Relaxed structures: Hg0.1875Cd0.8125Te/Hg0.625Zn0.375Te on CdTe(001)

Each layer is strained to the substrate's lattice, and an alloy is one quasirandom cell.

A superlattice of the two layers (Cd20Hg21Te48Zn7), relaxed in r2SCAN:
96
Lattice="9.232 0 0 0 9.232 0 0 0 38.0282" pbc="T T T"
Hg 0.012 0 0.873
Cd 4.605 0 0.932
Cd 0.012 4.616 0.923
Cd 4.604 4.616 0.948
Te 2.299 0 2.548
Te 6.934 0 2.521
Te 6.932 4.616 2.536
Te 2.301 4.616 2.563
Cd 6.927 2.304 4.149
Cd 6.927 6.928 4.149
Cd 2.308 2.304 4.169
Cd 2.308 6.929 4.169
Te 4.623 2.306 5.777
Te 9.228 2.307 5.776
Te 4.623 6.926 5.777
Te 9.228 6.926 5.776
Hg -0.001 0 7.405
Cd 4.62 0 7.397
Hg -0.001 4.616 7.402
Cd 4.62 4.616 7.395
Te 2.316 0 9.023
Te 6.919 0 9.028
Te 2.315 4.616 9.027
Te 6.92 4.616 9.031
Cd 2.306 2.305 10.642
Cd 6.929 2.305 10.644
Cd 2.306 6.927 10.642
Cd 6.929 6.927 10.645
Te 0.002 2.303 12.268
Te 4.618 2.305 12.258
Te 0.002 6.929 12.268
Te 4.618 6.928 12.258
Hg 0 0 13.917
Cd 4.62 0 13.878
Cd 0.001 4.616 13.878
Cd 4.62 4.616 13.868
Te 2.336 0 15.529
Te 6.901 0 15.536
Te 2.314 4.616 15.484
Te 6.923 4.616 15.49
Cd 2.343 2.325 17.123
Cd 6.895 2.325 17.133
Cd 2.343 6.907 17.123
Cd 6.895 6.907 17.133
Te 0.008 2.299 18.696
Te 0.008 6.932 18.696
Te 4.613 2.416 18.796
Te 4.613 6.816 18.796
Hg 0.003 0 20.332
Hg 4.615 0 20.309
Hg 0.005 4.616 20.311
Zn 4.613 4.616 20.29
Te 2.432 4.616 21.809
Te 6.803 4.616 21.777
Te 6.921 0 21.929
Te 2.312 0 21.953
Hg 2.367 2.356 23.508
Hg 6.87 2.361 23.474
Hg 2.367 6.875 23.508
Hg 6.87 6.87 23.474
Te 9.212 2.427 25.05
Te 9.212 6.804 25.05
Te 4.64 2.307 25.194
Te 4.64 6.924 25.194
Hg 9.146 0 26.533
Zn 9.163 4.616 26.529
Zn 4.653 0 26.568
Zn 4.656 4.616 26.55
Te 2.294 4.616 27.808
Te 2.403 0 27.938
Te 6.915 4.616 28.01
Te 6.792 0 28.138
Zn 6.888 2.348 29.473
Hg 2.364 2.356 29.48
Hg 2.364 6.876 29.48
Zn 6.888 6.883 29.473
Te 9.127 2.307 30.888
Te 9.127 6.925 30.888
Te 4.734 2.43 31.033
Te 4.734 6.802 31.033
Hg 4.656 0 32.517
Hg 9.187 0 32.508
Zn 4.655 4.616 32.54
Hg 9.193 4.616 32.51
Te 2.407 4.616 33.969
Te 2.302 0 34.068
Te 6.82 4.616 34.075
Te 6.927 0 34.182
Hg 2.33 2.343 35.654
Hg 6.904 2.346 35.74
Hg 2.33 6.889 35.654
Hg 6.904 6.886 35.74
Te 0.025 2.331 37.3
Te 0.025 6.901 37.3
Te 4.591 2.315 37.354
Te 4.591 6.918 37.354
